Relaxed surfaces of Ba4Y3F17 (R-3)

Miller indices refer to the conventional cell with roughly a = 11.1 Å, c = 20.4 Å. A slab's termination, or an adsorbate's site, needn't be the most stable one. Unless it was free, the lattice is the bulk crystal's, which may come from another functional.

A (0001) slab (16 Ba, 68 F and 12 Y atoms), relaxed in r2SCAN with the first 37 atoms held:
96
Lattice="11.0376 0 0 -5.5188 9.5588 0 0 0 28.627" pbc="T T F"
F 0 6.373 11.852
F 0.951 2.259 12.303
F -4.038 7.605 12.303
F 3.086 9.253 12.303
Y 7.163 1.359 13.003
Y 3.114 2.676 13.003
Ba -0.93 4.189 12.953
Y 6.279 5.524 13.003
Ba 2.355 6.659 12.953
Ba -1.426 8.269 12.953
Ba 0 0 13.316
F 5.024 1.616 13.666
F 7.126 3.542 13.666
F 4.407 4.4 13.666
F 1.68 4.248 13.784
F -2.68 5.98 13.784
F 1 8.89 13.784
F 2.475 0.62 13.952
F 9.263 1.834 13.952
F 4.818 7.105 13.952
F 0 6.373 14.676
F 7.293 1.352 15.399
F 3.043 2.567 15.399
F 6.22 5.64 15.399
F -1 3.855 15.567
F 2.68 6.765 15.567
F -1.68 8.497 15.567
F 0.495 1.57 15.685
F -4.407 8.345 15.685
F 3.912 9.203 15.685
Ba 5.519 3.186 16.035
Y 2.405 0.51 16.348
Y 9.393 1.828 16.348
Y 4.758 7.221 16.348
Ba 1.426 4.476 16.398
Ba -2.355 6.086 16.398
Ba 0.93 8.556 16.398
F 0 0 8.212
F 2.844 0.376 8.671
F 9.29 2.275 8.671
F 1.912 4.652 8.658
F -2.446 5.577 8.658
F 4.422 6.908 8.671
F 0.534 8.889 8.658
F 6.641 1.935 9.097
F 3.874 2.84 9.097
F 6.041 4.784 9.097
Ba 0 6.373 9.287
Ba 0.937 2.12 9.419
Ba -4.152 7.687 9.419
Ba 3.214 9.311 9.419
Y 4.75 0.859 9.656
Y 7.919 3.684 9.656
Y 3.887 5.015 9.656
F -0.854 4.074 10.321
F 2.418 6.782 10.321
F -1.564 8.261 10.321
F 0 0 10.775
F 6.059 0.304 11.366
F 3.337 1.181 11.382
F 8.346 2.299 11.382
F 2.752 4.159 11.366
F 7.745 5.096 11.366
F 4.873 6.079 11.382
F 5.519 3.186 11.49
F 4.564 0.949 17.16
F 7.934 3.478 17.16
F 4.059 5.132 17.16
F 0 6.373 17.567
F 8.236 0.919 18.042
F 2.196 1.967 18.042
F 6.124 6.673 18.042
F 0 0 18.126
F -0.593 2.864 18.1
F 3.335 7.614 18.1
F -2.742 8.64 18.1
F 5.519 3.186 19.115
F 1.57 4.466 19.091
F -2.436 5.966 19.091
F 0.866 8.686 19.091
Y 0.807 2.296 19.743
Y -3.934 7.712 19.743
Y 3.127 9.11 19.743
Ba 4.439 0.882 19.769
Ba 8.054 3.403 19.769
Ba 4.063 5.273 19.769
Ba 0 6.373 20.085
F 1.669 0.33 20.386
F 9.917 1.28 20.386
F 4.97 7.949 20.386
F 7.224 1.026 20.693
F 2.796 2.79 20.693
F 6.537 5.743 20.693
F -0.464 3.851 20.765
F 2.415 7.231 20.765
F -1.951 8.035 20.765

A (11-20) slab (16 Ba, 68 F and 12 Y atoms), relaxed in r2SCAN with the first 40 atoms held:
96
Lattice="9.3014 0 0 -3.7963 13.926 0 0 0 27.4916" pbc="T T F"
F 0.772 9.012 11.616
Y 5.604 6.435 11.747
F -1.873 7.993 11.687
F 0.105 1.371 11.938
Ba 3.605 13.516 11.916
F 1.929 11.481 11.987
F 0.189 6.218 12.098
Ba 4.606 2.562 12.412
F 6.52 4.44 12.467
F 4.729 8.333 12.594
Y 2.75 9.47 12.631
F 2.545 0.937 12.666
F 4.491 11.116 12.761
F 4.074 5.501 13.139
Ba -0.204 12.537 13.342
Y 1.853 5.416 13.391
F -2.144 10.686 13.419
F 0.182 3.695 13.462
F 5.569 0.325 13.667
F -3.222 13.259 13.723
F 6.485 6.638 13.825
F 2.179 7.63 13.769
F 2.571 3.268 14.03
Y 0.9 1.547 14.1
Ba -0.84 8.352 14.15
F 1.1 10.203 14.073
F 7.98 1.462 14.352
F 3.766 9.773 14.731
F 0.207 6.026 14.825
Y 5.508 11.419 14.861
F 3.529 12.556 14.898
F 5.534 2.523 15.024
Ba 7.448 4.401 15.079
F 2.564 0.745 15.393
F 6.328 9.408 15.505
F 2.648 5.592 15.554
Ba 4.653 7.373 15.576
Y 6.45 0.528 15.745
F 0.829 12.896 15.804
F -1.816 11.877 15.875
F 3.616 9.65 7.737
F 3.841 3.28 7.755
F 3.237 6.117 8.127
F -0.151 13.317 8.387
Ba 5.343 1.228 8.652
F 1.256 8.43 8.886
Y 3.394 8.068 9.014
F 1.072 2.814 9.173
Y 2.731 4.302 9.273
F 2.77 13.075 9.331
F 0.788 5.618 9.417
F -1.132 9.252 9.438
Ba 1.035 11.221 9.486
F 5.346 7.792 9.936
Ba 1.919 0.333 10.138
F 3.554 2.404 10.125
F 7.398 5.958 10.24
Y -0.192 7.47 10.28
F 4.549 4.965 10.436
F 5.519 12.665 10.392
F 3.387 9.796 10.493
F 6.719 2.032 10.679
Ba -0.662 3.739 10.93
Ba 6.204 10.271 10.882
F -1.036 11.858 10.93
F 2.748 7.213 10.992
F 4.598 0.122 11.059
F 2.063 4.246 11.478
F 0.689 2.717 16.014
F -1.846 6.841 16.433
F 5.51 13.676 16.499
Ba 3.415 3.224 16.561
F -0.008 9.031 16.562
Ba 2.054 10.618 16.61
F 5.335 4.931 16.813
F 4.871 11.093 16.999
F 7.505 1.998 17.055
F 2.739 8.224 17.1
Y -0.852 13.419 17.212
F 4.656 1.005 17.251
F -0.802 4.559 17.367
Ba 0.834 6.63 17.354
F 2.912 13.097 17.556
Ba -2.079 9.668 18.006
F 1.965 1.345 18.074
F 0.089 11.637 18.054
Y 0.021 2.661 18.219
F 5.487 7.814 18.16
F 1.681 4.149 18.318
Y 4.864 12.821 18.478
F -2.299 12.459 18.606
Ba 6.711 5.735 18.84
F -0.893 7.572 19.104
F 8.817 0.846 19.365
F 8.213 3.683 19.737
F 4.642 11.239 19.755

A (12-32) slab (24 Ba, 102 F and 18 Y atoms), relaxed in r2SCAN with the first 56 atoms held:
144
Lattice="14.4341 0 0 -3.5475 14.5483 0 0 0 26.1368" pbc="T T F"
F -0.051 6.795 11.304
F -0.056 9.752 11.307
F 2.491 5.411 11.35
F 4.949 6.854 11.425
F 2.446 8.303 11.366
F 9.663 8.303 11.366
F 4.944 9.812 11.428
F 2.402 11.195 11.383
F 3.597 14.431 11.922
F 7.145 4.218 12.013
F 10.885 1.89 12.078
F 11.121 10.592 12.243
F 7.326 12.691 12.196
F 3.425 2.187 12.273
F 0.236 4.159 12.308
F 10.989 5.997 12.312
F 10.092 13.143 12.339
F 1.758 0.007 12.441
F 13.632 1.488 12.423
F 7.022 8.318 12.441
F -0.031 12.332 12.39
Ba 8.336 2.003 12.945
Ba 12.147 8.26 12.925
Ba 4.675 4.425 12.956
Ba 8.602 10.48 13.02
Y -2.292 12.456 13.029
Y 8.468 14.532 13
Y 1.259 2.128 13.076
Y 1.187 6.175 13.061
Y 4.865 8.319 13.137
Y 1.191 10.395 13.108
Ba 4.731 12.372 13.117
Ba 4.734 0.043 13.212
Ba 12.206 3.878 13.18
Ba 8.544 6.3 13.192
F 3.248 6.815 13.713
F 0.688 8.296 13.696
F -1.07 10.519 13.747
F 6.311 14.533 13.695
F 5.892 2.307 13.825
F 2.21 4.144 13.829
F 3.241 9.709 13.797
F -0.979 6.116 13.864
F 6.007 10.161 13.94
F 2.212 12.26 13.893
F 9.735 4.085 14.124
F 5.996 6.414 14.059
F 9.736 8.421 14.215
F 11.932 1.449 14.712
F 8.389 13.04 14.708
F 0 0 14.77
F 7.217 0 14.77
F 2.497 1.508 14.833
F -0.045 2.892 14.787
F 10.931 11.656 14.754
F -1.045 13.099 14.829
F 5.823 0.619 8.123
F 10.859 0.6 8.186
F 1.297 2.147 8.257
F 8.604 4.766 8.289
F 9.395 8.333 8.553
F 2.907 4.5 8.668
F -1.029 6.501 8.688
F -1.058 9.941 8.654
F 5.613 10.597 8.731
F 2.752 12.343 8.845
F 9.719 12.554 8.809
F 5.869 6.011 8.894
F -0.979 14.174 8.854
F 1.679 6.864 8.994
F 1.657 9.758 9.003
F 13.006 2.13 9.106
F 4.241 8.308 9.072
Ba 3.634 1.93 9.277
Ba 0.263 4.2 9.41
Ba 7.189 12.737 9.389
Ba 0.164 0.107 9.638
Ba 10.638 6.284 9.628
Y 0.03 8.239 9.621
Ba 10.759 10.293 9.61
Y 3.697 6.24 9.681
Ba 7.069 8.385 9.714
Y 3.657 10.391 9.727
Ba 0.165 12.082 9.656
Y 3.407 14.385 9.727
Y 10.947 1.959 9.819
Y 7.202 4.295 9.796
F 9.08 0.52 10.054
F 6.711 2.111 10.102
F 11.835 4.005 10.325
F 4.931 4.216 10.342
F 12.286 8.233 10.314
F 9.184 3.275 10.397
F 8.226 10.591 10.367
F 4.677 12.472 10.394
F 8.139 6.127 10.568
F 1.362 14.323 10.55
F 11.97 0.125 10.689
F -2.221 12.367 10.714
F 1.298 2.219 10.854
F 1.172 6.064 15.412
F 10.608 6.231 15.4
F 4.918 8.174 15.427
F 1.095 10.493 15.412
F 12 8.544 15.521
F 8.784 2.212 15.564
F 7.638 4.995 15.582
F 8.575 10.434 15.682
F 5.112 12.28 15.746
F 4.571 0.047 15.812
F 11.969 4.021 15.831
F 4.994 4.274 15.824
F 7.713 7.769 15.918
Ba 2.381 8.316 16.231
Y 5.937 6.328 16.318
Y 9.61 4.184 16.385
Y 9.93 8.12 16.428
Y 9.636 12.367 16.408
Ba 6.303 14.512 16.429
Ba 6.305 1.998 16.503
Y 13.162 2.074 16.467
Ba 2.291 3.858 16.502
Ba -1.322 10.64 16.53
Ba 2.576 12.585 16.537
Y -1.175 14.536 16.501
Ba -1.278 6.319 16.564
Ba 6.194 10.132 16.723
F 3.764 6.172 16.985
F 9.109 14.527 17.036
F 0.767 1.43 17.135
F -2.778 13 17.138
F 0.044 8.448 17.221
F 10.502 10.353 17.239
F 11.045 2.303 17.313
F 3.615 10.307 17.264
F 3.455 1.733 17.448
F -0.273 3.9 17.375
F 7.693 12.26 17.446
F 9.283 6.121 17.458
F -0.07 12.849 17.467
F 3.954 14.5 17.592
F 8.119 3.464 17.753
F 5.988 7.704 17.917
F 11.43 7.685 17.887

A (02-21) slab (24 Ba, 102 F and 18 Y atoms), relaxed in r2SCAN with the first 69 atoms held:
144
Lattice="11.0376 0 0 -5.5188 13.9206 0 0 0 30.6344" pbc="T T F"
F 8.562 3.861 12.209
F 0 7.145 12.345
Ba 2.355 8.282 12.318
Y 4.758 11.716 12.548
F 3.744 2.283 12.591
F 4.889 6.557 12.553
F 3.366 13.508 12.591
F -0.495 1.956 12.737
Y 1.644 1.252 12.836
F 2.68 10.851 12.813
F 0 9.893 12.991
Y 3.874 4.615 13.145
F 6.014 3.911 13.245
F -2.68 8.936 13.169
F 1.774 3.583 13.391
F 7.672 6.279 13.391
Y 6.279 8.071 13.434
F -4.889 13.23 13.429
F 0 12.642 13.637
Ba -2.355 11.505 13.664
F 7.994 2.006 13.773
F 6.22 10.431 13.87
Ba 5.519 1.245 14.231
F -0.951 5.09 14.182
F 3.086 0.189 14.297
Y 7.924 4.313 14.428
F 2.736 6.029 14.452
Ba -0.93 7.717 14.722
F 4.407 8.459 14.68
F 4.038 11.92 14.734
F 1.68 8.539 14.855
F 1 1.547 14.989
F 3.912 3.47 15.12
Ba 1.426 11.136 15.232
F 5.519 5.866 15.317
Ba 9.612 0.596 15.403
F 7.126 8.263 15.515
F -1 10.185 15.645
F 9.358 3.194 15.779
Ba 0.93 4.016 15.913
F 1.481 13.733 15.901
F 6.631 3.273 15.954
F 8.301 5.703 16.182
Y 3.114 7.419 16.207
F -3.086 11.543 16.338
Ba 5.519 10.488 16.404
F 0.951 6.643 16.452
F 4.818 1.302 16.765
F 3.043 9.727 16.862
Ba 2.355 0.228 16.97
F 5.519 13.011 16.997
Y 4.758 3.661 17.2
F 3.366 5.454 17.244
F -1.774 8.15 17.243
F -0.63 12.423 17.205
F 5.024 7.822 17.39
F 2.68 2.797 17.466
Y 7.163 7.118 17.489
F 0 1.839 17.643
F 8.357 0.881 17.821
Y -1.644 10.481 17.798
F 0.495 9.777 17.897
F -3.744 9.449 18.044
F 2.153 12.145 18.043
Y 6.279 0.017 18.087
F 6.148 5.176 18.082
Ba 8.682 3.451 18.317
F 0 4.588 18.29
F 2.475 7.872 18.425
F 10.585 0.878 7.679
F 3.723 11.32 7.784
F 2.769 2.894 8.306
F 5.35 4.029 8.602
F 6.265 12.005 8.584
F 5.608 6.889 8.764
Y 4.361 13.025 8.763
F 2.291 0.403 8.866
Y 0.854 2.111 8.974
Ba 3.325 5.494 9.02
F 0.782 4.318 9.09
F -2.935 10.214 9.179
Ba 5.391 9.311 9.423
F -0.873 13.08 9.442
F 8.236 0.068 9.837
Y -2.941 12.337 9.819
Ba 4.711 1.871 9.859
F 3.309 7.905 9.916
F 9.98 2.557 10.086
F 7.184 2.695 10.225
F -1.726 6.166 10.203
F 0.052 0.165 10.335
Ba 6.915 5.302 10.364
F 0.914 9.58 10.412
F 3.985 11.626 10.479
Ba -1.448 8.663 10.77
F 1.695 2.404 10.938
F 4.51 4.271 11.045
F 6.902 7.947 11.23
F -1.594 11.283 11.233
Ba 0.96 12 11.171
F -4.404 11.473 11.319
Y 8.534 1.63 11.539
Ba -0.055 4.689 11.59
F -2.764 13.721 11.582
F 2.42 5.626 11.676
F 6.436 0.761 11.796
F 4.834 9.429 12.071
F 6.194 2.31 18.622
Ba 0.056 7.062 18.949
F 4.604 11.001 18.867
F 8.6 6.115 19.007
Y 2.527 10.092 19.066
F -2.813 11.853 19.148
F 4.407 0.245 19.354
F 1.622 0.439 19.444
F 4.119 3.774 19.445
Ba 4.569 13.697 19.402
F -1.74 9.297 19.701
Ba 1.426 3.051 19.812
F 6.502 7.486 19.766
Ba 4.086 6.371 19.915
F 7.013 0.11 20.214
F 10.112 2.179 20.241
F 1.734 5.577 20.371
F 3.967 8.984 20.409
F -0.206 11.565 20.373
F 1.032 9.215 20.533
Ba 6.441 10.053 20.529
F 7.73 3.77 20.788
F 2.751 11.605 20.779
Y -2.542 13.322 20.852
Ba 5.581 2.469 21.175
F -4.631 12.603 21.214
F 2.967 1.542 21.472
Ba 7.887 6.155 21.507
F -0.773 7.423 21.579
Y -0.899 9.619 21.647
F 5.501 5.167 21.767
F -2.349 11.311 21.866
Y 1.155 12.584 21.891
F -0.711 13.695 22.107
F -2.94 8.76 22.191
F 7.486 0.152 23.028
F 0.414 10.8 22.964
